Relaxed crystal structures

GaTaF6 (R-3), relaxed in r2SCAN:
{"group": "R-3", "cell": {"a": 7.4, "c": 7.627}, "sites": [["Ta", "3a", 0, 0, 0], ["Ga", "3b", 0, 0, 0.5], ["F", "18f", 0.1692, 0.2326, 0.1475]]}

GaTaF6 (P1), relaxed in r2SCAN:
{"group": "P1", "cell": {"a": 5.078, "b": 5.092, "c": 5.03, "alpha": 96.52, "beta": 96.22, "gamma": 97.62}, "sites": [["Ga", "1a", 0, 0, 0], ["Ta", "1a", 0.4257, 0.592, 0.4938], ["F", "1a", 0.1105, 0.6827, 0.2931], ["F", "1a", 0.7396, 0.5428, 0.7119], ["F", "1a", 0.2201, 0.2798, 0.5791], ["F", "1a", 0.6186, 0.9102, 0.408], ["F", "1a", 0.5, 0.3898, 0.1813], ["F", "1a", 0.3231, 0.7921, 0.8103]]}

GaTaF6 (Ia-3), relaxed in r2SCAN:
{"group": "Ia-3", "cell": {"a": 10.113}, "sites": [["Ga", "8a", 0, 0, 0], ["Ta", "8b", 0.25, 0.25, 0.25], ["F", "48e", 0.1077, 0.1415, 0.3099]]}

InTaF6 (Ia-3), relaxed in r2SCAN:
{"group": "Ia-3", "cell": {"a": 10.413}, "sites": [["In", "8a", 0, 0, 0], ["Ta", "8b", 0.25, 0.25, 0.25], ["F", "48e", 0.1093, 0.1476, 0.3076]]}

InTaF6 (P2/c), relaxed in r2SCAN:
{"group": "P2/c", "cell": {"a": 5.277, "b": 5.13, "c": 10.065, "beta": 93.75}, "sites": [["Ta", "2a", 0, 0, 0], ["In", "2f", 0.5, 0.5073, 0.25], ["F", "4g", 0.9179, 0.2971, 0.1017], ["F", "4g", 0.1989, 0.8662, 0.1509], ["F", "4g", 0.2922, 0.1782, 0.9442]]}

TlTaF6 (R-3), relaxed in r2SCANh:
{"group": "R-3", "cell": {"a": 7.604, "c": 7.815}, "sites": [["Ta", "3a", 0, 0, 0], ["Tl", "3b", 0, 0, 0.5], ["F", "18f", 0.1681, 0.2246, 0.1434]]}

TlTaF6 (P2/c), relaxed in r2SCANh:
{"group": "P2/c", "cell": {"a": 5.194, "b": 5.225, "c": 10.044, "beta": 96.98}, "sites": [["Ta", "2a", 0, 0, 0], ["Tl", "2f", 0.5, 0.4635, 0.25], ["F", "4g", 0.8968, 0.2812, 0.1014], ["F", "4g", 0.2019, 0.8723, 0.157], ["F", "4g", 0.2911, 0.1947, 0.9612]]}

TlTaF6 (Pa-3), relaxed in r2SCAN:
{"group": "Pa-3", "cell": {"a": 8.262}, "sites": [["Ta", "4a", 0, 0, 0], ["Tl", "4b", 0.5, 0.5, 0.5], ["F", "24d", 0.1799, 0.9272, 0.1249]]}

TlTaF6 (Ia-3), relaxed in r2SCAN:
{"group": "Ia-3", "cell": {"a": 10.49}, "sites": [["Tl", "8a", 0, 0, 0], ["Ta", "8b", 0.25, 0.25, 0.25], ["F", "48e", 0.1107, 0.1479, 0.307]]}
